Relaxed structures from a DFT study of Co at the coincidence interface of Ru(0001) with two sheets of graphene

They can include metastable forms and reference structures, such as a clean host or a free molecule. Learned potentials proposed many of the starting structures, and made any amorphous part.

A periodic cell (CoRu95, net moment 1.3 μB), relaxed in r2SCAN+rVV10:
96
Lattice="10.7872 0 0 -5.3936 9.342 0 0 0 12.7525" pbc="T T T"
Co -0.002 1.556 1.061
Ru 2.683 1.558 1.062
Ru 5.392 1.558 1.061
Ru 8.1 1.558 1.061
Ru -1.346 3.881 1.061
Ru 1.342 3.882 1.062
Ru 4.044 3.892 1.061
Ru 6.74 3.892 1.061
Ru -2.7 6.226 1.061
Ru -0.002 6.23 1.061
Ru 2.696 6.226 1.061
Ru 5.392 6.227 1.061
Ru -4.054 8.573 1.062
Ru -1.348 8.562 1.061
Ru 1.344 8.561 1.061
Ru 4.05 8.572 1.061
Ru 1.331 0.787 3.178
Ru 4.044 0.778 3.184
Ru 6.739 0.778 3.184
Ru 9.452 0.788 3.177
Ru -0.002 3.096 3.177
Ru 2.695 3.114 3.183
Ru 5.391 3.114 3.188
Ru 8.088 3.114 3.183
Ru 4.043 5.449 3.188
Ru 6.74 5.449 3.188
Ru -1.351 5.45 3.184
Ru 1.347 5.45 3.184
Ru -2.698 7.784 3.184
Ru -0.003 7.785 3.188
Ru 2.694 7.784 3.184
Ru 5.391 7.785 3.183
Ru -0.002 1.556 5.311
Ru 2.692 1.554 5.307
Ru 5.392 1.556 5.312
Ru 8.091 1.554 5.308
Ru -1.347 3.891 5.307
Ru 1.343 3.891 5.307
Ru 4.042 3.891 5.312
Ru 6.742 3.891 5.312
Ru -2.699 6.227 5.312
Ru -0.002 6.226 5.311
Ru 2.695 6.227 5.312
Ru 5.391 6.229 5.312
Ru -4.046 8.566 5.307
Ru -1.351 8.563 5.311
Ru 1.347 8.563 5.311
Ru 4.042 8.566 5.307
Ru 1.345 0.779 7.437
Ru 4.042 0.779 7.438
Ru 6.741 0.779 7.437
Ru 9.437 0.779 7.438
Ru -0.002 3.113 7.438
Ru 2.693 3.113 7.438
Ru 5.391 3.114 7.437
Ru 8.089 3.113 7.437
Ru -1.351 5.448 7.438
Ru 1.346 5.448 7.437
Ru 4.042 5.45 7.437
Ru 6.74 5.45 7.437
Ru -2.7 7.785 7.438
Ru -0.002 7.785 7.437
Ru 2.696 7.786 7.437
Ru 5.391 7.786 7.437
Ru -0.002 1.556 9.565
Ru 2.692 1.554 9.568
Ru 5.392 1.556 9.563
Ru 8.091 1.554 9.568
Ru -1.347 3.891 9.568
Ru 1.343 3.891 9.568
Ru 4.042 3.891 9.563
Ru 6.742 3.891 9.564
Ru -2.699 6.227 9.563
Ru -0.002 6.226 9.564
Ru 2.695 6.227 9.564
Ru 5.392 6.229 9.564
Ru -4.046 8.566 9.568
Ru -1.351 8.563 9.564
Ru 1.347 8.563 9.564
Ru 4.042 8.566 9.568
Ru 1.331 0.788 11.697
Ru 4.044 0.778 11.691
Ru 6.739 0.778 11.691
Ru 9.453 0.787 11.698
Ru -0.002 3.096 11.698
Ru 2.695 3.114 11.691
Ru 5.391 3.114 11.687
Ru 8.088 3.114 11.692
Ru 4.043 5.449 11.687
Ru 6.74 5.449 11.687
Ru -1.351 5.45 11.691
Ru 1.347 5.45 11.691
Ru -2.698 7.784 11.691
Ru -0.002 7.785 11.687
Ru 2.694 7.784 11.691
Ru 5.391 7.785 11.691

A periodic cell (CoRu96), relaxed in r2SCAN+rVV10:
97
Lattice="10.7872 0 0 -5.3936 9.342 0 0 0 12.7525" pbc="T T T"
Co -4.726 9.334 -0.001
Ru 2.651 1.526 1.063
Ru 5.362 1.54 1.061
Ru 8.056 1.556 1.079
Ru -1.352 3.904 1.065
Ru 1.326 3.874 1.07
Ru 4.021 3.869 1.072
Ru 6.728 3.883 1.06
Ru -2.667 6.167 1.058
Ru -0.016 6.22 1.062
Ru 2.696 6.233 1.067
Ru 5.365 6.199 1.079
Ru -1.35 8.55 1.065
Ru 3.981 8.533 1.077
Ru 1.344 8.551 1.062
Ru -0.125 1.701 1.196
Ru -3.902 8.236 1.481
Ru 1.334 0.779 3.221
Ru 4.033 0.767 3.189
Ru 6.727 0.766 3.189
Ru 9.41 0.767 3.218
Ru -0.003 3.134 3.245
Ru 2.682 3.09 3.182
Ru 5.389 3.102 3.177
Ru 8.076 3.11 3.194
Ru -1.344 5.428 3.217
Ru 1.345 5.444 3.187
Ru 4.034 5.427 3.196
Ru 6.74 5.432 3.207
Ru 0.014 7.778 3.203
Ru 2.696 7.782 3.204
Ru 5.319 7.731 3.274
Ru -2.562 7.718 3.359
Ru -0.006 1.551 5.319
Ru 2.699 1.553 5.312
Ru 5.398 1.557 5.309
Ru 8.078 1.557 5.315
Ru -1.358 3.889 5.323
Ru 1.357 3.894 5.309
Ru 4.048 3.883 5.303
Ru 6.739 3.885 5.319
Ru 0.005 6.22 5.324
Ru 2.692 6.222 5.311
Ru 5.39 6.203 5.329
Ru -4.046 8.552 5.331
Ru 1.351 8.557 5.321
Ru 4.034 8.562 5.337
Ru -2.694 6.188 5.351
Ru -1.313 8.574 5.353
Ru 1.347 0.783 7.425
Ru 4.08 0.762 7.402
Ru 6.745 0.778 7.434
Ru 9.427 0.774 7.417
Ru -0.005 3.133 7.426
Ru 2.698 3.146 7.404
Ru 5.401 3.115 7.43
Ru 8.086 3.114 7.444
Ru 4.035 5.447 7.433
Ru 6.75 5.441 7.445
Ru 1.345 5.451 7.435
Ru -2.695 7.783 7.444
Ru 0.004 7.778 7.446
Ru 2.685 7.779 7.439
Ru 5.387 7.785 7.436
Ru -1.345 5.452 7.452
Ru 2.832 1.616 9.398
Ru -0.074 1.605 9.48
Ru 1.346 3.904 9.547
Ru 4.05 3.907 9.538
Ru 5.392 6.2 9.509
Ru -4.059 8.556 9.535
Ru 4.017 8.569 9.536
Ru 5.408 1.558 9.552
Ru 8.091 1.555 9.551
Ru -1.36 3.91 9.56
Ru 6.74 3.891 9.567
Ru -2.711 6.246 9.573
Ru -0.004 6.233 9.577
Ru 2.683 6.225 9.56
Ru -1.359 8.568 9.566
Ru 1.334 8.57 9.566
Ru 1.488 1.104 11.276
Ru 5.266 7.633 11.554
Ru 4.041 0.786 11.69
Ru 6.736 0.785 11.692
Ru 9.374 0.802 11.679
Ru -0.029 3.139 11.675
Ru 5.376 3.115 11.693
Ru 8.089 3.103 11.689
Ru 2.728 3.168 11.697
Ru 4.041 5.432 11.69
Ru -1.373 5.467 11.683
Ru 1.334 5.453 11.695
Ru 6.718 5.462 11.684
Ru -2.743 7.809 11.692
Ru -0.031 7.794 11.694
Ru 2.662 7.78 11.676

A periodic cell (C64CoRu90, net moment 0.9 μB), relaxed in r2SCAN+rVV10 with the first 45 atoms held:
155
Lattice="9.4387 2.3355 0 -6.7419 7.0064 0 -5.3935 1.557 21.6788" pbc="T T T"
C 0.652 2.34 15.32
C -6.762 7.011 15.32
C -4.403 7.597 15.32
C -5.752 7.985 15.275
C -1.706 1.754 15.358
C -3.054 2.145 15.386
C -0.696 2.728 15.373
C 3.01 2.925 15.358
C 1.661 3.314 15.373
C -3.391 3.509 15.397
C 5.372 3.507 15.397
C -4.739 3.899 15.386
C 4.023 3.898 15.386
C -5.076 5.262 15.358
C 3.686 5.261 15.397
C -6.424 5.65 15.373
C -4.065 6.236 15.373
C -8.11 7.398 15.373
C -3.393 8.57 15.373
C -1.033 4.089 15.487
C -2.381 4.481 15.474
C 1.326 4.673 15.488
C 2.339 5.649 15.474
C -2.72 5.847 15.488
C 2.005 7.013 15.487
C -2.046 8.182 15.487
C 0.319 8.764 15.488
C -1.033 9.153 15.474
C -0.021 5.062 15.56
C -0.358 6.428 15.624
C -1.71 6.819 15.56
C 0.657 7.403 15.56
Ru -3.054 1.765 18.671
Ru -7.096 4.091 18.667
Ru -4.411 4.089 18.671
Ru -1.71 4.089 18.667
Ru 1.001 4.087 18.668
Ru 3.694 4.088 18.671
Ru -8.449 6.44 18.668
Ru -5.756 6.429 18.675
Ru -3.065 6.421 18.668
Ru -0.358 6.428 18.653
Ru -7.097 8.766 18.675
Ru -4.402 8.759 18.675
Ru -1.707 8.768 18.667
Ru -0.358 0.202 1.169
Ru -1.709 2.536 1.166
Ru 0.99 2.537 1.169
Ru 3.687 2.539 1.166
Ru 6.383 2.538 1.163
Ru -3.056 4.872 1.164
Ru -0.359 4.873 1.168
Ru 2.34 4.872 1.163
Ru 5.035 4.872 1.168
Ru -4.403 7.208 1.169
Ru -1.706 7.209 1.168
Ru 0.991 7.207 1.168
Ru 3.689 7.207 1.166
Ru 0.99 0.98 3.307
Ru -3.056 3.316 3.3
Ru -0.358 3.315 3.3
Ru 2.339 3.318 3.305
Ru 5.036 3.316 3.3
Ru 7.731 3.314 3.305
Ru 3.688 5.65 3.3
Ru -4.401 5.65 3.305
Ru -1.706 5.651 3.3
Ru 0.991 5.651 3.299
Ru -3.055 7.987 3.3
Ru -0.358 7.986 3.299
Ru 2.34 7.986 3.3
Ru -1.712 2.537 5.431
Ru 0.992 2.539 5.433
Ru 3.689 2.542 5.431
Ru 6.382 2.54 5.431
Ru -3.057 4.869 5.431
Ru -0.356 4.871 5.436
Ru 2.342 4.872 5.431
Ru 5.035 4.872 5.436
Ru -7.104 7.208 5.433
Ru -4.402 7.204 5.433
Ru -1.708 7.206 5.437
Ru 0.99 7.21 5.436
Ru 3.69 7.203 5.431
Ru -5.751 7.985 7.539
Ru -1.708 0.98 7.566
Ru -3.065 3.304 7.564
Ru -0.367 3.316 7.555
Ru 2.339 3.315 7.566
Ru 5.031 3.328 7.564
Ru -4.403 5.649 7.566
Ru -1.707 5.641 7.577
Ru 3.701 5.646 7.564
Ru 0.998 5.654 7.578
Ru -3.049 7.993 7.555
Ru -0.365 7.99 7.577
Ru 2.342 7.977 7.555
Ru 0.954 2.537 9.598
Ru 3.711 2.543 9.648
Ru -1.725 2.554 9.648
Ru -5.757 4.847 9.647
Ru 2.361 4.847 9.622
Ru -3.086 4.864 9.622
Ru -0.35 4.882 9.586
Co 5.035 4.871 9.576
Ru -7.084 7.175 9.598
Ru -4.384 7.237 9.598
Ru -1.7 7.194 9.586
Ru 0.978 7.208 9.586
Ru -0.349 9.573 9.622
C -4.402 2.534 11.68
C -1.708 1.761 11.834
C 3.019 2.923 11.835
C -3.375 3.52 11.812
C 5.377 3.487 11.814
C -5.079 5.254 11.835
C 3.669 5.266 11.813
C -5.416 6.62 11.824
C -7.099 8.376 11.824
C -4.736 8.955 11.825
C 0.659 2.368 11.851
C -2.018 3.134 11.922
C -6.114 4.299 11.923
C 2.652 4.308 11.912
C -3.696 4.88 11.911
C -6.788 7 11.851
C -4.38 7.576 11.851
C -9.466 7.756 11.912
C -2.378 9.512 11.923
C 0.324 3.719 12.194
C -1.017 4.103 12.247
C -7.792 6.035 12.194
C 1.986 7.017 12.247
C -3.042 7.19 12.194
C -2.039 8.16 12.247
C 1.328 4.688 12.272
C -2.705 5.836 12.271
C 0.306 8.755 12.271
C -1.367 5.449 12.469
C 0.995 6.041 12.47
C -0.699 7.79 12.469
C -0.357 6.426 12.59
Ru -4.403 2.536 20.717
Ru -1.707 2.539 20.714
Ru -5.754 4.869 20.714
Ru -3.055 4.87 20.712
Ru -0.358 4.874 20.705
Ru 2.34 4.872 20.712
Ru -9.798 7.208 20.713
Ru -7.102 7.207 20.715
Ru -4.402 7.205 20.715
Ru -1.704 7.205 20.705
Ru 0.987 7.206 20.705
Ru -5.751 9.544 20.715
Ru -3.052 9.541 20.714

A periodic cell (C64CoRu90, net moment 1.7 μB), relaxed in r2SCAN+rVV10 with the first 45 atoms held:
155
Lattice="9.4387 2.3355 0 -6.7419 7.0064 0 -5.3935 1.557 21.6788" pbc="T T T"
C 0.652 2.34 15.32
C -6.762 7.011 15.32
C -4.403 7.597 15.32
C -5.752 7.985 15.275
C -1.706 1.754 15.358
C -3.054 2.145 15.386
C -0.696 2.728 15.373
C 3.01 2.925 15.358
C 1.661 3.314 15.373
C -3.391 3.509 15.397
C 5.372 3.507 15.397
C -4.739 3.899 15.386
C 4.023 3.898 15.386
C -5.076 5.262 15.358
C 3.686 5.261 15.397
C -6.424 5.65 15.373
C -4.065 6.236 15.373
C -8.11 7.398 15.373
C -3.393 8.57 15.373
C -1.033 4.089 15.487
C -2.381 4.481 15.474
C 1.326 4.673 15.488
C 2.339 5.649 15.474
C -2.72 5.847 15.488
C 2.005 7.013 15.487
C -2.046 8.182 15.487
C 0.319 8.764 15.488
C -1.033 9.153 15.474
C -0.021 5.062 15.56
C -0.358 6.428 15.624
C -1.71 6.819 15.56
C 0.657 7.403 15.56
Ru -3.054 1.765 18.671
Ru -7.096 4.091 18.667
Ru -4.411 4.089 18.671
Ru -1.71 4.089 18.667
Ru 1.001 4.087 18.668
Ru 3.694 4.088 18.671
Ru -8.449 6.44 18.668
Ru -5.756 6.429 18.675
Ru -3.065 6.421 18.668
Ru -0.358 6.428 18.653
Ru -7.097 8.766 18.675
Ru -4.402 8.759 18.675
Ru -1.707 8.768 18.667
Ru -0.358 0.202 1.167
Ru -1.708 2.538 1.164
Ru 0.991 2.539 1.165
Ru 3.688 2.539 1.168
Ru 6.383 2.539 1.166
Ru -3.054 4.872 1.163
Ru -0.359 4.873 1.175
Ru 2.339 4.873 1.162
Ru 5.036 4.873 1.16
Ru -4.403 7.209 1.167
Ru -1.705 7.21 1.164
Ru 0.991 7.207 1.163
Ru 3.689 7.207 1.168
Ru 0.992 0.981 3.302
Ru -3.054 3.317 3.306
Ru -0.358 3.316 3.298
Ru 2.339 3.319 3.302
Ru 5.037 3.318 3.301
Ru 7.731 3.315 3.296
Ru -4.402 5.651 3.294
Ru -1.706 5.652 3.297
Ru 0.992 5.653 3.298
Ru 3.69 5.651 3.298
Ru -3.056 7.99 3.298
Ru -0.358 7.988 3.304
Ru 2.341 7.988 3.297
Ru -1.709 2.536 5.429
Ru 0.995 2.538 5.426
Ru 3.686 2.541 5.439
Ru 6.385 2.54 5.437
Ru -3.059 4.872 5.43
Ru -0.357 4.873 5.436
Ru 2.345 4.872 5.428
Ru 5.037 4.875 5.435
Ru -7.102 7.209 5.432
Ru -4.402 7.207 5.432
Ru -1.707 7.212 5.426
Ru 0.993 7.213 5.426
Ru 3.691 7.206 5.438
Ru -0.365 3.326 7.542
Ru -1.701 5.648 7.549
Ru 0.989 5.646 7.546
Ru -5.755 7.985 7.545
Ru -1.703 0.98 7.567
Ru -3.04 3.321 7.567
Ru 2.332 3.316 7.567
Ru 5.034 3.307 7.562
Ru -4.402 5.656 7.565
Ru 3.682 5.659 7.565
Ru -3.052 7.994 7.56
Ru -0.355 7.986 7.574
Ru 2.347 7.979 7.56
Co -0.358 4.881 9.508
Ru -1.706 2.557 9.644
Ru 0.951 2.551 9.608
Ru -3.048 4.885 9.617
Ru 2.32 4.853 9.62
Ru 5.032 4.875 9.575
Ru -7.094 7.175 9.601
Ru -4.394 7.24 9.597
Ru -1.69 7.195 9.584
Ru 0.985 7.173 9.581
Ru -0.335 9.559 9.622
Ru 3.71 2.532 9.653
Ru -5.736 4.859 9.654
C -4.43 2.521 11.799
C -5.445 6.602 11.823
C -6.817 6.986 11.85
C -4.409 7.561 11.839
C -7.129 8.365 11.849
C -4.769 8.942 11.833
C -1.734 1.751 11.882
C 0.628 2.355 11.89
C 2.988 2.909 11.857
C -3.404 3.502 11.935
C 5.348 3.476 11.87
C -5.107 5.236 11.867
C 3.64 5.249 11.896
C -9.492 7.745 11.928
C -2.408 9.498 11.932
C -2.048 3.117 12.027
C -6.141 4.281 11.968
C 2.621 4.291 11.951
C -3.728 4.859 11.976
C -7.821 6.018 12.181
C 1.954 7 12.242
C -3.068 7.174 12.168
C -2.067 8.142 12.225
C 0.293 3.697 12.266
C -1.047 4.076 12.347
C 1.294 4.668 12.303
C -2.729 5.82 12.269
C 0.278 8.736 12.252
C -0.727 7.77 12.441
C -1.394 5.429 12.497
C 0.963 6.023 12.468
C -0.387 6.409 12.579
Ru -4.403 2.535 20.717
Ru -1.708 2.54 20.714
Ru -5.754 4.871 20.712
Ru -3.055 4.87 20.712
Ru -0.358 4.873 20.706
Ru 2.34 4.872 20.711
Ru -9.799 7.208 20.712
Ru -7.101 7.206 20.711
Ru -4.403 7.204 20.711
Ru -1.704 7.206 20.707
Ru 0.989 7.207 20.708
Ru -5.75 9.545 20.715
Ru -3.051 9.542 20.714

A periodic cell (C64CoRu90, net moment 1.7 μB), relaxed in r2SCAN+rVV10 with the first 45 atoms held:
155
Lattice="9.4387 2.3355 0 -6.7419 7.0064 0 -5.3935 1.557 21.6788" pbc="T T T"
C 0.652 2.34 15.32
C -6.762 7.011 15.32
C -4.403 7.597 15.32
C -5.752 7.985 15.275
C -1.706 1.754 15.358
C -3.054 2.145 15.386
C -0.696 2.728 15.373
C 3.01 2.925 15.358
C 1.661 3.314 15.373
C -3.391 3.509 15.397
C 5.372 3.507 15.397
C -4.739 3.899 15.386
C 4.023 3.898 15.386
C -5.076 5.262 15.358
C 3.686 5.261 15.397
C -6.424 5.65 15.373
C -4.065 6.236 15.373
C -8.11 7.398 15.373
C -3.393 8.57 15.373
C -1.033 4.089 15.487
C -2.381 4.481 15.474
C 1.326 4.673 15.488
C 2.339 5.649 15.474
C -2.72 5.847 15.488
C 2.005 7.013 15.487
C -2.046 8.182 15.487
C 0.319 8.764 15.488
C -1.033 9.153 15.474
C -0.021 5.062 15.56
C -0.358 6.428 15.624
C -1.71 6.819 15.56
C 0.657 7.403 15.56
Ru -3.054 1.765 18.671
Ru -7.096 4.091 18.667
Ru -4.411 4.089 18.671
Ru -1.71 4.089 18.667
Ru 1.001 4.087 18.668
Ru 3.694 4.088 18.671
Ru -8.449 6.44 18.668
Ru -5.756 6.429 18.675
Ru -3.065 6.421 18.668
Ru -0.358 6.428 18.653
Ru -7.097 8.766 18.675
Ru -4.402 8.759 18.675
Ru -1.707 8.768 18.667
Ru -0.36 0.202 1.175
Ru -1.708 2.538 1.165
Ru 0.988 2.538 1.165
Ru 3.687 2.539 1.168
Ru 6.383 2.539 1.162
Ru -3.056 4.873 1.166
Ru -0.361 4.874 1.168
Ru 2.338 4.874 1.165
Ru 5.034 4.874 1.159
Ru -4.405 7.209 1.164
Ru -1.707 7.21 1.168
Ru 0.99 7.209 1.165
Ru 3.686 7.209 1.165
Ru 0.989 0.983 3.302
Ru -3.059 3.318 3.299
Ru -0.362 3.316 3.305
Ru 2.337 3.32 3.295
Ru 5.033 3.319 3.3
Ru 7.728 3.316 3.296
Ru -4.403 5.652 3.302
Ru -1.708 5.653 3.299
Ru 0.989 5.651 3.299
Ru 3.686 5.651 3.3
Ru -3.055 7.99 3.299
Ru -0.361 7.989 3.306
Ru 2.338 7.987 3.298
Ru -1.713 2.539 5.432
Ru 0.989 2.543 5.425
Ru 3.686 2.543 5.44
Ru 6.379 2.542 5.431
Ru -3.06 4.873 5.438
Ru -0.361 4.873 5.434
Ru 2.337 4.872 5.436
Ru 5.033 4.876 5.438
Ru -7.106 7.212 5.43
Ru -4.404 7.207 5.424
Ru -1.711 7.21 5.434
Ru 0.988 7.209 5.426
Ru 3.688 7.206 5.431
Ru -1.695 0.973 7.546
Ru -5.767 7.98 7.527
Ru 2.339 7.997 7.54
Ru -3.045 3.322 7.566
Ru -0.367 3.313 7.567
Ru 2.334 3.313 7.564
Ru 5.031 3.314 7.566
Ru 0.989 5.649 7.576
Ru -4.41 5.654 7.566
Ru -1.711 5.655 7.576
Ru 3.671 5.66 7.57
Ru -3.054 7.995 7.556
Ru -0.359 7.994 7.576
Co -7.092 7.189 9.538
Ru 0.949 2.507 9.605
Ru -5.765 4.881 9.642
Ru -3.078 4.88 9.625
Ru -0.359 4.889 9.587
Ru 2.326 4.852 9.622
Ru 5.03 4.884 9.576
Ru -4.411 7.229 9.587
Ru -1.701 7.222 9.596
Ru 0.995 7.213 9.579
Ru -0.318 9.557 9.622
Ru -1.696 2.539 9.652
Ru 3.704 2.537 9.658
C -4.375 2.474 11.793
C 3.049 2.865 11.84
C -4.357 7.514 11.848
C -4.709 8.893 11.826
C -1.668 1.691 11.893
C 0.688 2.298 11.89
C -1.985 3.068 11.92
C 5.413 3.426 11.853
C -3.347 3.455 11.853
C -3.675 4.817 11.924
C -5.058 5.196 11.919
C 3.702 5.206 11.939
C -5.395 6.558 11.936
C -9.428 7.696 11.95
C -2.346 9.451 11.904
C -6.079 4.236 12.045
C 2.688 4.247 11.98
C -7.064 8.305 11.958
C -6.745 6.95 12.053
C -3.008 7.127 12.133
C 0.356 3.656 12.196
C -0.984 4.039 12.232
C -2.671 5.774 12.224
C -2.002 8.092 12.178
C 1.359 4.626 12.288
C -7.751 5.98 12.286
C 2.022 6.956 12.325
C 0.342 8.691 12.286
C -1.334 5.387 12.431
C -0.667 7.723 12.432
C 1.025 5.979 12.489
C -0.328 6.363 12.569
Ru -4.405 2.536 20.716
Ru -1.707 2.54 20.713
Ru -5.755 4.87 20.715
Ru -3.055 4.87 20.711
Ru -0.359 4.873 20.707
Ru 2.34 4.872 20.709
Ru -9.798 7.208 20.713
Ru -7.103 7.207 20.713
Ru -4.403 7.204 20.713
Ru -1.706 7.205 20.708
Ru 0.988 7.207 20.707
Ru -5.752 9.545 20.715
Ru -3.052 9.543 20.712

A periodic cell (C64CoRu90, net moment 1.7 μB), relaxed in r2SCAN+rVV10 with the first 45 atoms held:
155
Lattice="9.4387 2.3355 0 -6.7419 7.0064 0 -5.3935 1.557 21.6788" pbc="T T T"
C 0.652 2.34 15.32
C -6.762 7.011 15.32
C -4.403 7.597 15.32
C -5.752 7.985 15.275
C -1.706 1.754 15.358
C -3.054 2.145 15.386
C -0.696 2.728 15.373
C 3.01 2.925 15.358
C 1.661 3.314 15.373
C -3.391 3.509 15.397
C 5.372 3.507 15.397
C -4.739 3.899 15.386
C 4.023 3.898 15.386
C -5.076 5.262 15.358
C 3.686 5.261 15.397
C -6.424 5.65 15.373
C -4.065 6.236 15.373
C -8.11 7.398 15.373
C -3.393 8.57 15.373
C -1.033 4.089 15.487
C -2.381 4.481 15.474
C 1.326 4.673 15.488
C 2.339 5.649 15.474
C -2.72 5.847 15.488
C 2.005 7.013 15.487
C -2.046 8.182 15.487
C 0.319 8.764 15.488
C -1.033 9.153 15.474
C -0.021 5.062 15.56
C -0.358 6.428 15.624
C -1.71 6.819 15.56
C 0.657 7.403 15.56
Ru -3.054 1.765 18.671
Ru -7.096 4.091 18.667
Ru -4.411 4.089 18.671
Ru -1.71 4.089 18.667
Ru 1.001 4.087 18.668
Ru 3.694 4.088 18.671
Ru -8.449 6.44 18.668
Ru -5.756 6.429 18.675
Ru -3.065 6.421 18.668
Ru -0.358 6.428 18.653
Ru -7.097 8.766 18.675
Ru -4.402 8.759 18.675
Ru -1.707 8.768 18.667
Ru -0.351 0.201 1.164
Ru -1.702 2.537 1.16
Ru 0.998 2.538 1.169
Ru 3.694 2.538 1.165
Ru 6.389 2.537 1.165
Ru -3.048 4.871 1.171
Ru -0.353 4.872 1.164
Ru 2.347 4.872 1.162
Ru 5.043 4.873 1.157
Ru -4.395 7.208 1.163
Ru -1.699 7.207 1.163
Ru 0.999 7.206 1.166
Ru 3.696 7.205 1.164
Ru 1.001 0.982 3.298
Ru -3.044 3.314 3.297
Ru -0.347 3.315 3.299
Ru 2.352 3.317 3.298
Ru 5.046 3.315 3.296
Ru 7.743 3.314 3.295
Ru 3.7 5.649 3.305
Ru -4.391 5.651 3.293
Ru -1.694 5.651 3.297
Ru 1.005 5.651 3.296
Ru -3.043 7.988 3.304
Ru -0.345 7.987 3.292
Ru 2.351 7.984 3.295
Ru -1.69 2.534 5.419
Ru 1.006 2.538 5.435
Ru 3.703 2.54 5.438
Ru 6.397 2.535 5.435
Ru -3.042 4.87 5.43
Ru -0.336 4.87 5.422
Ru 2.359 4.872 5.436
Ru 5.048 4.866 5.428
Ru -7.086 7.206 5.428
Ru -4.388 7.208 5.421
Ru -1.69 7.214 5.424
Ru 1.008 7.206 5.431
Ru 3.702 7.204 5.43
Ru -3.035 3.323 7.544
Ru -4.372 5.648 7.538
Ru -1.693 5.646 7.538
Ru -5.729 7.989 7.546
Ru -1.697 0.977 7.551
Ru -0.349 3.314 7.553
Ru 2.348 3.312 7.566
Ru 5.06 3.302 7.571
Ru 1.013 5.65 7.57
Ru 3.714 5.661 7.572
Ru -3.036 7.985 7.563
Ru -0.329 7.976 7.566
Ru 2.364 7.98 7.55
Co -3.025 4.879 9.507
Ru -1.72 2.532 9.604
Ru 0.992 2.534 9.644
Ru 3.739 2.535 9.627
Ru 2.346 4.849 9.608
Ru -0.375 4.877 9.575
Ru 5.066 4.903 9.607
Ru -7.074 7.204 9.56
Ru -4.371 7.225 9.606
Ru -1.685 7.169 9.574
Ru 1.051 7.184 9.614
Ru -0.331 9.519 9.636
Ru -5.697 4.871 9.655
C -0.584 1.548 11.839
C 1.776 2.108 11.838
C 2.791 3.084 11.832
C -6.993 7.171 11.764
C -2.943 0.942 11.885
C -1.927 1.953 11.908
C 0.431 2.53 11.919
C -4.609 2.711 11.884
C 4.136 2.67 11.882
C 5.149 3.671 11.858
C -6.318 4.454 11.889
C 2.428 4.465 11.878
C 3.459 5.424 11.864
C -8.019 6.192 11.931
C -5.623 6.772 11.859
C -4.602 7.73 11.91
C -5.28 5.407 11.971
C 1.744 7.169 11.997
C 0.069 8.916 12.023
C -2.261 3.293 12.239
C -3.605 3.676 12.217
C 0.092 3.882 12.233
C 1.094 4.85 12.219
C -3.275 7.348 12.25
C -2.271 8.321 12.205
C -3.945 5.022 12.286
C 0.756 6.205 12.317
C -0.931 7.947 12.309
C -1.253 4.256 12.421
C -2.945 5.997 12.451
C -0.584 6.593 12.49
C -1.595 5.615 12.559
Ru -4.4 2.536 20.716
Ru -1.704 2.539 20.715
Ru -5.75 4.869 20.714
Ru -3.052 4.869 20.71
Ru -0.355 4.872 20.705
Ru 2.343 4.87 20.712
Ru -9.794 7.207 20.709
Ru -7.1 7.206 20.71
Ru -4.398 7.204 20.712
Ru -1.702 7.205 20.707
Ru 0.991 7.207 20.705
Ru -5.746 9.544 20.712
Ru -3.049 9.541 20.713
